Relaxed structures from a DFT study of P at the coincidence interface of Mo(110) with N-terminated TiN(111)

They can include metastable forms and reference structures, such as a clean host or a free molecule. Learned potentials proposed many of the starting structures, and made any amorphous part.

A slab (Mo83N52PTi39), relaxed in r2SCAN with the first 40 atoms held:
175
Lattice="7.2762 2.5725 0 -1.819 12.8626 0 0 0 32.88" pbc="T T F"
Ti 1.447 0.794 12.41
Ti 2.827 3.326 12.444
Ti 5.783 3.336 12.438
Ti 1.125 11.125 12.406
Ti 4.052 11.103 12.439
Ti 2.544 13.684 12.387
Ti 5.472 13.695 12.376
Ti -0.108 3.313 12.483
Ti 4.223 5.902 12.506
Ti -0.28 8.522 12.495
Ti 5.615 8.504 12.55
Ti 1.272 5.947 12.568
Ti 2.655 8.497 12.605
N 1.364 2.379 13.618
N 4.292 2.438 13.577
N 1.12 12.862 13.637
N 5.439 15.36 13.578
N 2.763 4.922 13.72
N 5.657 4.893 13.733
N -0.326 10.363 13.742
N 4.077 12.933 13.737
N -0.099 4.889 13.768
N 4.308 7.502 13.803
N 2.532 10.395 13.789
N 5.403 10.395 13.829
N 1.118 7.726 13.937
Mo 1.327 3.854 15.044
Mo 4.039 3.883 15.068
Mo 5.771 6.43 15.09
Mo 2.882 6.502 15.072
Mo 1.113 11.383 15.127
Mo 5.624 13.909 15.115
Mo 2.06 1.147 15.241
Mo 6.667 3.719 15.226
Mo -0.511 8.806 15.199
Mo 3.935 11.397 15.161
Mo 2.918 13.994 15.183
Mo 0.17 6.25 15.302
Mo 4.79 8.903 15.285
Mo 2.164 9.014 15.379
N 1.363 2.516 6.518
N 4.303 2.508 6.506
N 5.699 5.094 6.538
N -0.302 10.194 6.532
N 1.09 12.778 6.502
N 4.033 12.771 6.514
N 5.425 15.36 6.499
N -0.176 5.085 6.576
N 2.761 5.092 6.557
N 1.231 7.635 6.587
N 4.165 7.645 6.586
N 2.636 10.193 6.554
N 5.572 10.198 6.573
Ti -0.104 1.63 7.282
Ti 2.834 1.625 7.273
Ti 1.299 4.21 7.33
Ti 4.235 4.208 7.303
Ti 1.163 9.346 7.349
Ti -0.384 11.911 7.279
Ti 2.557 11.912 7.296
Ti 5.499 11.915 7.321
Ti 3.953 14.485 7.273
Ti -0.235 6.782 7.384
Ti 2.702 6.784 7.378
Ti 5.639 6.787 7.359
Ti 4.104 9.35 7.371
N 1.432 0.797 8.807
N 2.82 3.378 8.849
N 5.766 3.375 8.822
N 1.159 11.055 8.845
N 2.554 13.647 8.806
N 5.497 13.635 8.82
N -0.118 3.372 8.876
N 1.287 5.933 8.916
N 4.218 5.938 8.901
N -0.246 8.485 8.898
N 2.691 8.492 8.92
N 5.625 8.498 8.921
N 4.093 11.053 8.873
Ti 1.372 2.464 9.945
Ti 5.439 15.339 9.949
Ti 4.321 2.475 9.951
Ti 5.705 5.049 9.968
Ti 2.76 5.056 10.002
Ti -0.304 10.201 9.984
Ti 2.642 10.196 10.017
Ti 5.59 10.205 10.049
Ti 1.105 12.769 9.954
Ti 4.034 12.773 9.964
Ti -0.167 5.067 10.06
Ti 1.248 7.635 10.095
Ti 4.176 7.643 10.088
N -0.066 1.634 11.196
N 2.874 1.64 11.173
N 4.273 4.204 11.227
N -0.345 11.934 11.176
N 2.589 11.936 11.207
N 5.526 11.935 11.243
N 3.993 14.505 11.169
N 1.329 4.203 11.272
N -0.212 6.778 11.333
N 2.728 6.773 11.337
N 5.67 6.769 11.3
N 1.194 9.359 11.294
N 4.12 9.353 11.33
Mo 2.981 2.507 17.34
Mo 5.728 2.489 17.338
Mo 0.259 2.511 17.375
Mo 2.099 5.072 17.387
Mo 4.807 5.091 17.382
Mo -0.624 12.756 17.375
Mo 2.093 12.764 17.404
Mo 4.814 12.762 17.418
Mo -0.646 5.048 17.468
Mo 1.176 7.622 17.493
Mo 3.909 7.619 17.484
Mo 0.253 10.208 17.452
Mo 2.999 10.229 17.517
Mo 5.719 10.216 17.491
Mo 2.084 1.205 19.625
Mo 1.2 3.772 19.639
Mo 3.921 3.771 19.623
Mo 6.64 3.778 19.62
Mo 2.976 14.069 19.646
Mo 0.274 6.337 19.681
Mo 3.008 6.339 19.665
Mo 5.741 6.335 19.654
Mo -0.66 8.915 19.678
Mo 2.075 8.922 19.692
Mo 4.814 8.914 19.697
Mo -1.582 11.503 19.651
Mo 1.145 11.497 19.663
Mo 3.882 11.505 19.675
Mo 0.269 2.479 21.855
Mo 2.981 2.49 21.878
Mo 5.704 2.481 21.886
Mo 2.092 5.045 21.893
Mo -0.639 5.054 21.887
Mo 4.814 5.057 21.87
Mo 1.181 7.63 21.893
Mo 3.909 7.628 21.881
Mo 0.256 10.223 21.876
Mo 2.993 10.207 21.892
Mo 5.722 10.218 21.907
Mo -0.653 12.787 21.862
Mo 2.088 12.805 21.885
Mo 4.815 12.79 21.887
Mo 6.635 3.789 24.046
Mo 2.103 1.183 24.105
Mo 1.181 3.782 24.121
Mo 3.919 3.76 24.14
Mo 0.268 6.346 24.129
Mo 5.725 6.322 24.103
Mo 2.99 6.356 24.149
Mo -0.651 8.912 24.126
Mo 2.084 8.944 24.11
Mo -1.579 11.529 24.124
Mo 1.163 11.486 24.055
Mo 3.883 11.514 24.146
Mo 2.991 14.068 24.149
Mo 4.819 8.907 24.153
Mo 0.341 2.417 26.22
Mo 3.032 2.6 26.213
Mo 4.869 5.04 26.193
Mo 3.905 7.631 26.238
Mo 2.935 10.228 26.195
Mo 0.181 10.272 26.224
Mo 4.774 12.659 26.224
Mo -0.673 4.979 26.276
Mo 2.089 5.068 26.311
Mo 1.204 7.713 26.275
Mo 5.716 10.196 26.313
Mo 0.584 12.772 26.41
Mo 5.374 15.361 26.416
P 0.267 6.344 27.962

A slab (Mo82N52PTi39), relaxed in r2SCAN with the first 40 atoms held:
174
Lattice="7.2762 2.5725 0 -1.819 12.8626 0 0 0 32.88" pbc="T T F"
Ti 1.447 0.794 12.41
Ti 2.827 3.326 12.444
Ti 5.783 3.336 12.438
Ti 1.125 11.125 12.406
Ti 4.052 11.103 12.439
Ti 2.544 13.684 12.387
Ti 5.472 13.695 12.376
Ti -0.108 3.313 12.483
Ti 4.223 5.902 12.506
Ti -0.28 8.522 12.495
Ti 5.615 8.504 12.55
Ti 1.272 5.947 12.568
Ti 2.655 8.497 12.605
N 1.364 2.379 13.618
N 4.292 2.438 13.577
N 1.12 12.862 13.637
N 5.439 15.36 13.578
N 2.763 4.922 13.72
N 5.657 4.893 13.733
N -0.326 10.363 13.742
N 4.077 12.933 13.737
N -0.099 4.889 13.768
N 4.308 7.502 13.803
N 2.532 10.395 13.789
N 5.403 10.395 13.829
N 1.118 7.726 13.937
Mo 1.327 3.854 15.044
Mo 4.039 3.883 15.068
Mo 5.771 6.43 15.09
Mo 2.882 6.502 15.072
Mo 1.113 11.383 15.127
Mo 5.624 13.909 15.115
Mo 2.06 1.147 15.241
Mo 6.667 3.719 15.226
Mo -0.511 8.806 15.199
Mo 3.935 11.397 15.161
Mo 2.918 13.994 15.183
Mo 0.17 6.25 15.302
Mo 4.79 8.903 15.285
Mo 2.164 9.014 15.379
N 1.363 2.516 6.519
N 4.303 2.508 6.507
N 5.698 5.094 6.538
N -0.303 10.194 6.533
N 1.09 12.778 6.503
N 4.032 12.771 6.515
N 5.425 15.36 6.5
N -0.176 5.085 6.577
N 2.76 5.092 6.558
N 1.231 7.635 6.587
N 4.165 7.645 6.587
N 2.636 10.193 6.555
N 5.572 10.198 6.574
Ti -0.105 1.63 7.283
Ti 2.834 1.625 7.273
Ti 1.299 4.21 7.331
Ti 4.235 4.208 7.304
Ti -0.384 11.911 7.28
Ti 2.557 11.912 7.297
Ti 5.498 11.915 7.321
Ti 3.952 14.485 7.274
Ti -0.235 6.782 7.385
Ti 2.702 6.784 7.379
Ti 5.639 6.787 7.36
Ti 1.163 9.346 7.35
Ti 4.104 9.35 7.372
N 1.432 0.797 8.807
N 2.82 3.378 8.849
N 5.766 3.375 8.823
N 1.159 11.055 8.845
N 2.554 13.647 8.806
N 5.497 13.635 8.82
N -0.118 3.372 8.877
N 1.287 5.933 8.917
N 4.218 5.938 8.901
N -0.245 8.485 8.899
N 2.691 8.492 8.92
N 5.625 8.498 8.921
N 4.093 11.053 8.873
Ti 1.372 2.464 9.946
Ti 5.439 15.339 9.95
Ti 4.321 2.474 9.951
Ti 5.706 5.049 9.968
Ti 2.761 5.056 10.002
Ti -0.303 10.201 9.984
Ti 2.642 10.196 10.017
Ti 1.105 12.768 9.954
Ti 4.034 12.773 9.964
Ti -0.167 5.067 10.06
Ti 1.249 7.635 10.095
Ti 4.177 7.643 10.088
Ti 5.591 10.205 10.05
N -0.066 1.634 11.197
N 2.874 1.64 11.173
N 4.272 4.203 11.226
N -0.345 11.934 11.176
N 2.589 11.936 11.207
N 5.525 11.936 11.242
N 3.994 14.505 11.169
N 1.329 4.203 11.272
N -0.211 6.778 11.333
N 2.729 6.773 11.337
N 5.67 6.769 11.3
N 1.194 9.359 11.295
N 4.12 9.353 11.33
Mo 2.982 2.507 17.342
Mo 5.731 2.491 17.34
Mo 0.263 2.513 17.375
Mo 2.099 5.074 17.387
Mo 4.808 5.092 17.383
Mo -0.626 12.758 17.375
Mo 2.09 12.761 17.41
Mo 4.815 12.76 17.423
Mo -0.647 5.049 17.471
Mo 1.176 7.627 17.498
Mo 3.909 7.616 17.482
Mo 0.255 10.209 17.456
Mo 2.999 10.227 17.515
Mo 5.716 10.212 17.487
Mo 2.078 1.208 19.624
Mo 1.198 3.77 19.635
Mo 3.921 3.77 19.622
Mo 6.642 3.77 19.634
Mo -1.582 11.499 19.643
Mo 2.975 14.07 19.638
Mo 0.276 6.338 19.679
Mo 3.007 6.339 19.667
Mo 5.743 6.333 19.657
Mo -0.654 8.925 19.68
Mo 2.079 8.92 19.691
Mo 4.812 8.922 19.708
Mo 1.143 11.5 19.657
Mo 3.882 11.505 19.672
Mo 0.26 2.479 21.881
Mo 2.999 2.491 21.866
Mo 5.716 2.496 21.87
Mo -0.629 5.049 21.893
Mo 2.095 5.048 21.881
Mo 4.817 5.059 21.877
Mo 1.17 7.634 21.886
Mo 3.916 7.624 21.884
Mo 0.256 10.222 21.881
Mo 2.984 10.22 21.903
Mo 5.723 10.208 21.874
Mo -0.649 12.79 21.88
Mo 2.075 12.796 21.875
Mo 4.806 12.794 21.868
P 1.202 11.492 24.043
Mo 2.077 1.208 24.093
Mo 1.186 3.761 24.12
Mo 3.936 3.755 24.129
Mo 6.62 3.758 24.131
Mo 5.726 6.344 24.137
Mo 0.258 6.361 24.131
Mo 2.985 6.351 24.116
Mo -0.659 8.927 24.093
Mo 2.102 8.918 24.11
Mo 4.817 8.922 24.126
Mo -1.571 11.527 24.104
Mo 3.916 11.496 24.101
Mo 3.007 14.08 24.087
Mo 0.229 10.205 26.115
Mo 2.042 12.744 26.073
Mo -0.619 12.829 26.142
Mo 0.348 2.483 26.214
Mo 3.022 2.458 26.19
Mo -0.602 5.071 26.231
Mo 2.113 5.073 26.231
Mo 4.782 5.135 26.21
Mo 1.144 7.659 26.229
Mo 3.004 10.185 26.19
Mo 4.787 12.763 26.19
Mo 3.93 7.635 26.259
Mo 5.672 10.249 26.265

A slab (Mo83N52PTi39), relaxed in r2SCAN with the first 40 atoms held:
175
Lattice="7.2762 2.5725 0 -1.819 12.8626 0 0 0 32.88" pbc="T T F"
Ti 1.447 0.794 12.41
Ti 2.827 3.326 12.444
Ti 5.783 3.336 12.438
Ti 1.125 11.125 12.406
Ti 4.052 11.103 12.439
Ti 2.544 13.684 12.387
Ti 5.472 13.695 12.376
Ti -0.108 3.313 12.483
Ti 4.223 5.902 12.506
Ti -0.28 8.522 12.495
Ti 5.615 8.504 12.55
Ti 1.272 5.947 12.568
Ti 2.655 8.497 12.605
N 1.364 2.379 13.618
N 4.292 2.438 13.577
N 1.12 12.862 13.637
N 5.439 15.36 13.578
N 2.763 4.922 13.72
N 5.657 4.893 13.733
N -0.326 10.363 13.742
N 4.077 12.933 13.737
N -0.099 4.889 13.768
N 4.308 7.502 13.803
N 2.532 10.395 13.789
N 5.403 10.395 13.829
N 1.118 7.726 13.937
Mo 1.327 3.854 15.044
Mo 4.039 3.883 15.068
Mo 5.771 6.43 15.09
Mo 2.882 6.502 15.072
Mo 1.113 11.383 15.127
Mo 5.624 13.909 15.115
Mo 2.06 1.147 15.241
Mo 6.667 3.719 15.226
Mo -0.511 8.806 15.199
Mo 3.935 11.397 15.161
Mo 2.918 13.994 15.183
Mo 0.17 6.25 15.302
Mo 4.79 8.903 15.285
Mo 2.164 9.014 15.379
P -0.242 8.458 5.623
N 1.367 2.507 6.511
N 4.303 2.499 6.507
N 2.751 5.118 6.542
N 5.703 5.085 6.533
N 1.082 7.726 6.488
N -0.27 9.989 6.455
N 5.732 10.275 6.49
N 1.087 12.738 6.486
N 5.451 15.326 6.487
N -0.175 5.102 6.632
N 4.158 7.665 6.558
N 2.659 10.174 6.608
N 4.07 12.751 6.575
Ti -0.382 11.87 7.234
Ti -0.097 1.611 7.295
Ti 2.828 1.607 7.285
Ti 4.232 4.201 7.314
Ti 2.695 6.791 7.327
Ti 2.556 11.93 7.345
Ti 3.943 14.503 7.311
Ti 1.313 4.181 7.358
Ti 5.631 6.75 7.382
Ti 4.162 9.354 7.352
Ti -0.207 6.662 7.625
Ti 1.289 9.383 7.61
Ti 5.425 11.966 7.561
N 1.432 0.776 8.767
N 2.81 3.377 8.816
N 5.765 3.359 8.786
N 4.207 5.948 8.849
N 1.16 11.054 8.818
N 2.551 13.637 8.786
N 5.522 13.625 8.796
N -0.121 3.361 8.853
N 1.29 5.952 8.878
N -0.23 8.486 8.947
N 2.699 8.494 8.864
N 5.614 8.511 8.888
N 4.117 11.046 8.862
Ti 1.366 2.457 9.951
Ti 4.313 2.485 9.965
Ti 5.699 5.047 9.979
Ti 2.75 5.067 10.012
Ti 1.103 12.766 9.96
Ti 4.026 12.79 10.014
Ti 5.441 15.33 9.952
Ti -0.166 5.044 10.105
Ti 1.248 7.64 10.147
Ti 4.174 7.654 10.082
Ti -0.291 10.196 10.056
Ti 2.682 10.214 10.072
Ti 5.607 10.209 10.119
N -0.072 1.631 11.19
N 2.87 1.639 11.17
N 4.267 4.202 11.218
N -0.344 11.943 11.184
N 2.586 11.943 11.221
N 3.99 14.514 11.173
N 1.33 4.195 11.273
N 2.738 6.769 11.34
N 5.663 6.763 11.301
N 4.123 9.347 11.346
N 1.207 9.363 11.315
N 5.526 11.94 11.265
N -0.204 6.772 11.35
Mo 2.985 2.508 17.337
Mo 5.732 2.49 17.34
Mo 0.262 2.513 17.374
Mo 2.103 5.076 17.388
Mo 4.811 5.093 17.384
Mo -0.62 12.757 17.374
Mo 2.099 12.764 17.407
Mo 4.82 12.764 17.418
Mo -0.641 5.051 17.469
Mo 1.181 7.625 17.495
Mo 3.912 7.621 17.483
Mo 0.259 10.209 17.453
Mo 3.005 10.23 17.52
Mo 5.723 10.217 17.492
Mo 2.091 1.211 19.626
Mo 1.209 3.776 19.637
Mo 3.93 3.779 19.625
Mo 6.65 3.782 19.619
Mo 2.985 14.074 19.645
Mo 0.283 6.342 19.682
Mo 3.016 6.345 19.664
Mo 5.748 6.341 19.655
Mo -0.651 8.921 19.678
Mo 2.087 8.925 19.695
Mo 4.825 8.915 19.697
Mo -1.572 11.506 19.652
Mo 1.153 11.504 19.662
Mo 3.89 11.507 19.678
Mo 0.271 2.491 21.861
Mo 2.993 2.495 21.876
Mo 5.72 2.489 21.882
Mo -0.626 5.062 21.89
Mo 2.103 5.053 21.887
Mo 4.824 5.062 21.865
Mo 1.192 7.636 21.895
Mo 3.921 7.635 21.897
Mo 0.277 10.225 21.883
Mo 3.006 10.215 21.888
Mo 5.734 10.223 21.902
Mo -0.642 12.794 21.865
Mo 2.096 12.811 21.881
Mo 4.826 12.798 21.886
Mo 2.117 1.196 24.102
Mo 1.206 3.786 24.11
Mo 3.951 3.771 24.126
Mo 6.653 3.799 24.051
Mo 0.282 6.354 24.138
Mo 3.017 6.354 24.139
Mo 5.759 6.354 24.149
Mo -0.648 8.925 24.115
Mo 4.822 8.924 24.143
Mo -1.565 11.533 24.12
Mo 1.172 11.494 24.06
Mo 3.879 11.52 24.133
Mo 3.005 14.077 24.146
Mo 2.079 8.929 24.155
Mo 0.373 2.443 26.23
Mo 3.082 2.582 26.188
Mo 2.128 5.073 26.235
Mo 4.893 5.062 26.211
Mo 2.944 10.227 26.214
Mo 5.709 10.21 26.235
Mo 0.183 10.263 26.235
Mo 4.757 12.693 26.2
Mo -0.617 5.059 26.26
Mo 3.924 7.641 26.257
Mo 1.185 7.652 26.258
Mo 0.611 12.765 26.4
Mo 5.376 15.387 26.406

A slab (Mo83N52PTi39), relaxed in r2SCAN with the first 40 atoms held:
175
Lattice="7.2762 2.5725 0 -1.819 12.8626 0 0 0 32.88" pbc="T T F"
Ti 1.447 0.794 12.41
Ti 2.827 3.326 12.444
Ti 5.783 3.336 12.438
Ti 1.125 11.125 12.406
Ti 4.052 11.103 12.439
Ti 2.544 13.684 12.387
Ti 5.472 13.695 12.376
Ti -0.108 3.313 12.483
Ti 4.223 5.902 12.506
Ti -0.28 8.522 12.495
Ti 5.615 8.504 12.55
Ti 1.272 5.947 12.568
Ti 2.655 8.497 12.605
N 1.364 2.379 13.618
N 4.292 2.438 13.577
N 1.12 12.862 13.637
N 5.439 15.36 13.578
N 2.763 4.922 13.72
N 5.657 4.893 13.733
N -0.326 10.363 13.742
N 4.077 12.933 13.737
N -0.099 4.889 13.768
N 4.308 7.502 13.803
N 2.532 10.395 13.789
N 5.403 10.395 13.829
N 1.118 7.726 13.937
Mo 1.327 3.854 15.044
Mo 4.039 3.883 15.068
Mo 5.771 6.43 15.09
Mo 2.882 6.502 15.072
Mo 1.113 11.383 15.127
Mo 5.624 13.909 15.115
Mo 2.06 1.147 15.241
Mo 6.667 3.719 15.226
Mo -0.511 8.806 15.199
Mo 3.935 11.397 15.161
Mo 2.918 13.994 15.183
Mo 0.17 6.25 15.302
Mo 4.79 8.903 15.285
Mo 2.164 9.014 15.379
P -0.136 3.403 5.603
N 1.202 2.634 6.429
N 4.289 2.545 6.485
N -0.154 4.901 6.483
N 5.852 5.184 6.46
N -0.303 10.199 6.527
N 1.077 12.825 6.492
N 4.033 12.776 6.511
N 2.783 5.085 6.607
N 1.224 7.611 6.566
N 4.197 7.636 6.637
N 2.631 10.199 6.553
N 5.589 10.181 6.557
N 5.423 15.388 6.556
Ti 2.814 1.654 7.23
Ti 4.287 4.227 7.296
Ti -0.236 6.765 7.34
Ti -0.374 11.898 7.314
Ti 2.547 11.922 7.306
Ti 5.503 11.911 7.335
Ti 3.937 14.463 7.303
Ti 2.697 6.817 7.424
Ti 1.154 9.345 7.361
Ti 4.09 9.38 7.398
Ti -0.08 1.523 7.519
Ti 1.415 4.278 7.589
Ti 5.562 6.855 7.6
N 1.433 0.821 8.773
N 2.833 3.376 8.799
N 5.753 3.393 8.794
N 4.088 11.05 8.843
N 1.145 11.064 8.813
N 5.49 13.633 8.8
N 2.542 13.663 8.761
N -0.105 3.38 8.927
N 1.286 5.928 8.876
N 4.239 5.936 8.888
N -0.249 8.469 8.851
N 2.686 8.489 8.894
N 5.645 8.49 8.886
Ti 1.38 2.492 10.017
Ti 4.317 2.509 9.955
Ti 5.723 5.072 10.049
Ti -0.312 10.193 9.989
Ti 2.63 10.2 10.032
Ti 1.096 12.788 9.951
Ti 4.027 12.774 9.966
Ti 5.445 15.333 9.991
Ti -0.156 5.067 10.121
Ti 2.798 5.09 10.071
Ti 1.24 7.625 10.094
Ti 4.165 7.657 10.131
Ti 5.587 10.193 10.055
N -0.059 1.628 11.214
N 2.884 1.638 11.179
N 4.276 4.2 11.245
N -0.342 11.927 11.177
N 2.584 11.937 11.2
N 5.52 11.933 11.235
N 3.99 14.5 11.171
N 1.338 4.213 11.293
N -0.214 6.789 11.339
N 5.669 6.78 11.32
N 1.189 9.357 11.29
N 4.113 9.361 11.335
N 2.724 6.789 11.353
Mo 2.98 2.505 17.337
Mo 5.728 2.486 17.34
Mo 0.257 2.51 17.374
Mo 2.098 5.072 17.389
Mo 4.806 5.09 17.383
Mo -0.624 12.754 17.373
Mo 2.094 12.761 17.407
Mo 4.815 12.761 17.417
Mo -0.647 5.047 17.469
Mo 1.175 7.622 17.494
Mo 3.907 7.618 17.485
Mo 0.255 10.206 17.454
Mo 3 10.227 17.52
Mo 5.719 10.215 17.493
Mo 2.083 1.205 19.626
Mo 1.2 3.77 19.637
Mo 3.922 3.773 19.625
Mo 6.641 3.776 19.618
Mo 2.977 14.068 19.646
Mo 0.274 6.335 19.682
Mo 3.007 6.339 19.663
Mo 5.739 6.334 19.655
Mo -0.66 8.915 19.678
Mo 2.078 8.919 19.695
Mo 4.816 8.909 19.697
Mo -1.58 11.5 19.652
Mo 1.145 11.497 19.663
Mo 3.882 11.501 19.679
Mo 0.259 2.482 21.861
Mo 2.982 2.486 21.876
Mo 5.708 2.48 21.882
Mo 2.091 5.044 21.887
Mo -0.638 5.053 21.89
Mo 4.813 5.053 21.865
Mo 1.18 7.627 21.895
Mo 3.909 7.626 21.897
Mo 0.266 10.216 21.883
Mo 2.994 10.206 21.888
Mo 5.722 10.214 21.902
Mo -0.653 12.786 21.864
Mo 2.085 12.802 21.881
Mo 4.815 12.789 21.886
Mo 2.104 1.186 24.101
Mo 1.191 3.775 24.11
Mo 3.937 3.761 24.126
Mo 6.64 3.789 24.05
Mo 0.268 6.343 24.138
Mo 3.002 6.344 24.139
Mo 5.743 6.344 24.149
Mo -0.662 8.914 24.116
Mo 4.807 8.913 24.143
Mo -1.578 11.523 24.122
Mo 1.158 11.483 24.061
Mo 3.865 11.509 24.133
Mo 2.992 14.067 24.146
Mo 2.064 8.918 24.155
Mo 0.353 2.43 26.229
Mo 3.063 2.568 26.186
Mo 4.875 5.05 26.211
Mo 2.111 5.061 26.234
Mo 2.927 10.215 26.214
Mo 5.693 10.198 26.236
Mo 0.165 10.251 26.236
Mo 4.739 12.68 26.201
Mo -0.635 5.047 26.259
Mo 1.168 7.639 26.258
Mo 3.906 7.629 26.258
Mo 0.59 12.751 26.4
Mo 5.356 15.374 26.407

A slab (Mo83N52PTi39), relaxed in r2SCAN with the first 40 atoms held:
175
Lattice="7.2762 2.5725 0 -1.819 12.8626 0 0 0 32.88" pbc="T T F"
Ti 1.447 0.794 12.41
Ti 2.827 3.326 12.444
Ti 5.783 3.336 12.438
Ti 1.125 11.125 12.406
Ti 4.052 11.103 12.439
Ti 2.544 13.684 12.387
Ti 5.472 13.695 12.376
Ti -0.108 3.313 12.483
Ti 4.223 5.902 12.506
Ti -0.28 8.522 12.495
Ti 5.615 8.504 12.55
Ti 1.272 5.947 12.568
Ti 2.655 8.497 12.605
N 1.364 2.379 13.618
N 4.292 2.438 13.577
N 1.12 12.862 13.637
N 5.439 15.36 13.578
N 2.763 4.922 13.72
N 5.657 4.893 13.733
N -0.326 10.363 13.742
N 4.077 12.933 13.737
N -0.099 4.889 13.768
N 4.308 7.502 13.803
N 2.532 10.395 13.789
N 5.403 10.395 13.829
N 1.118 7.726 13.937
Mo 1.327 3.854 15.044
Mo 4.039 3.883 15.068
Mo 5.771 6.43 15.09
Mo 2.882 6.502 15.072
Mo 1.113 11.383 15.127
Mo 5.624 13.909 15.115
Mo 2.06 1.147 15.241
Mo 6.667 3.719 15.226
Mo -0.511 8.806 15.199
Mo 3.935 11.397 15.161
Mo 2.918 13.994 15.183
Mo 0.17 6.25 15.302
Mo 4.79 8.903 15.285
Mo 2.164 9.014 15.379
P 1.158 11.021 5.591
N 1.13 12.562 6.418
N 1.39 2.484 6.502
N 4.3 2.468 6.485
N 2.765 5.084 6.549
N 5.697 5.085 6.536
N 5.566 10.222 6.548
N -0.142 10.271 6.459
N 2.484 10.29 6.458
N -0.171 5.076 6.57
N 1.231 7.654 6.639
N 4.156 7.674 6.569
N 4.063 12.753 6.568
N 5.464 15.343 6.556
Ti 2.837 1.58 7.216
Ti -0.114 1.649 7.317
Ti 1.309 4.193 7.34
Ti 4.229 4.19 7.313
Ti 4.096 9.36 7.318
Ti 5.561 11.923 7.311
Ti 3.953 14.505 7.321
Ti -0.243 6.745 7.408
Ti 2.717 6.757 7.404
Ti 5.636 6.781 7.366
Ti -0.455 11.974 7.526
Ti 1.194 9.225 7.6
Ti 2.685 11.956 7.562
N 1.459 0.779 8.773
N -0.118 3.355 8.839
N 2.822 3.359 8.806
N 5.764 3.362 8.797
N 4.099 11.06 8.823
N 2.556 13.641 8.775
N 5.518 13.624 8.812
N 1.282 5.925 8.891
N 4.209 5.939 8.867
N -0.257 8.5 8.867
N 2.692 8.512 8.879
N 5.613 8.509 8.868
N 1.175 11.055 8.901
Ti 1.371 2.453 9.952
Ti 4.318 2.475 9.955
Ti 2.752 5.042 10.008
Ti 5.695 5.057 9.989
Ti 1.119 12.769 10.017
Ti 4.074 12.797 10.016
Ti 5.433 15.364 9.995
Ti -0.172 5.058 10.062
Ti 1.245 7.611 10.134
Ti 4.165 7.647 10.087
Ti -0.284 10.21 10.055
Ti 2.649 10.201 10.078
Ti 5.586 10.211 10.051
N -0.07 1.64 11.201
N 2.875 1.648 11.18
N 4.268 4.202 11.222
N -0.346 11.942 11.198
N 2.602 11.942 11.227
N 3.989 14.515 11.183
N 1.322 4.2 11.265
N -0.219 6.772 11.335
N 2.731 6.764 11.336
N 5.665 6.768 11.291
N 4.127 9.349 11.335
N 1.202 9.353 11.311
N 5.531 11.928 11.259
Mo 2.983 2.506 17.337
Mo 5.731 2.488 17.34
Mo 0.259 2.511 17.374
Mo 2.101 5.074 17.389
Mo 4.809 5.091 17.384
Mo -0.621 12.755 17.374
Mo 2.097 12.762 17.407
Mo 4.818 12.762 17.417
Mo -0.643 5.048 17.47
Mo 1.179 7.623 17.495
Mo 3.911 7.618 17.485
Mo 0.257 10.207 17.453
Mo 3.003 10.228 17.519
Mo 5.722 10.215 17.493
Mo 2.087 1.206 19.626
Mo 1.205 3.771 19.638
Mo 3.927 3.774 19.626
Mo 6.646 3.777 19.619
Mo 2.981 14.07 19.646
Mo 0.279 6.337 19.682
Mo 3.012 6.341 19.665
Mo 5.744 6.336 19.656
Mo -0.655 8.916 19.678
Mo 2.083 8.92 19.695
Mo 4.821 8.911 19.697
Mo -1.575 11.501 19.652
Mo 1.15 11.499 19.663
Mo 3.886 11.502 19.679
Mo 0.266 2.484 21.862
Mo 2.989 2.489 21.877
Mo 5.715 2.482 21.883
Mo 2.098 5.046 21.887
Mo -0.631 5.056 21.89
Mo 4.819 5.056 21.866
Mo 1.187 7.629 21.896
Mo 3.915 7.628 21.898
Mo 0.272 10.218 21.884
Mo 3.001 10.209 21.889
Mo 5.729 10.217 21.903
Mo -0.647 12.788 21.865
Mo 2.091 12.804 21.882
Mo 4.821 12.791 21.887
Mo 2.112 1.188 24.102
Mo 1.2 3.777 24.11
Mo 3.945 3.763 24.126
Mo 6.648 3.79 24.052
Mo 0.276 6.346 24.139
Mo 3.011 6.346 24.14
Mo 5.752 6.346 24.15
Mo -0.654 8.917 24.116
Mo 4.815 8.916 24.144
Mo -1.57 11.525 24.122
Mo 1.167 11.486 24.061
Mo 3.873 11.511 24.134
Mo 3 14.069 24.147
Mo 2.073 8.921 24.156
Mo 0.365 2.434 26.23
Mo 3.075 2.573 26.187
Mo 2.121 5.064 26.235
Mo 4.886 5.053 26.212
Mo 2.936 10.218 26.215
Mo 5.703 10.201 26.236
Mo 0.176 10.255 26.237
Mo 4.752 12.683 26.202
Mo -0.625 5.05 26.26
Mo 1.178 7.642 26.259
Mo 3.916 7.632 26.258
Mo 0.606 12.755 26.401
Mo 5.373 15.377 26.408
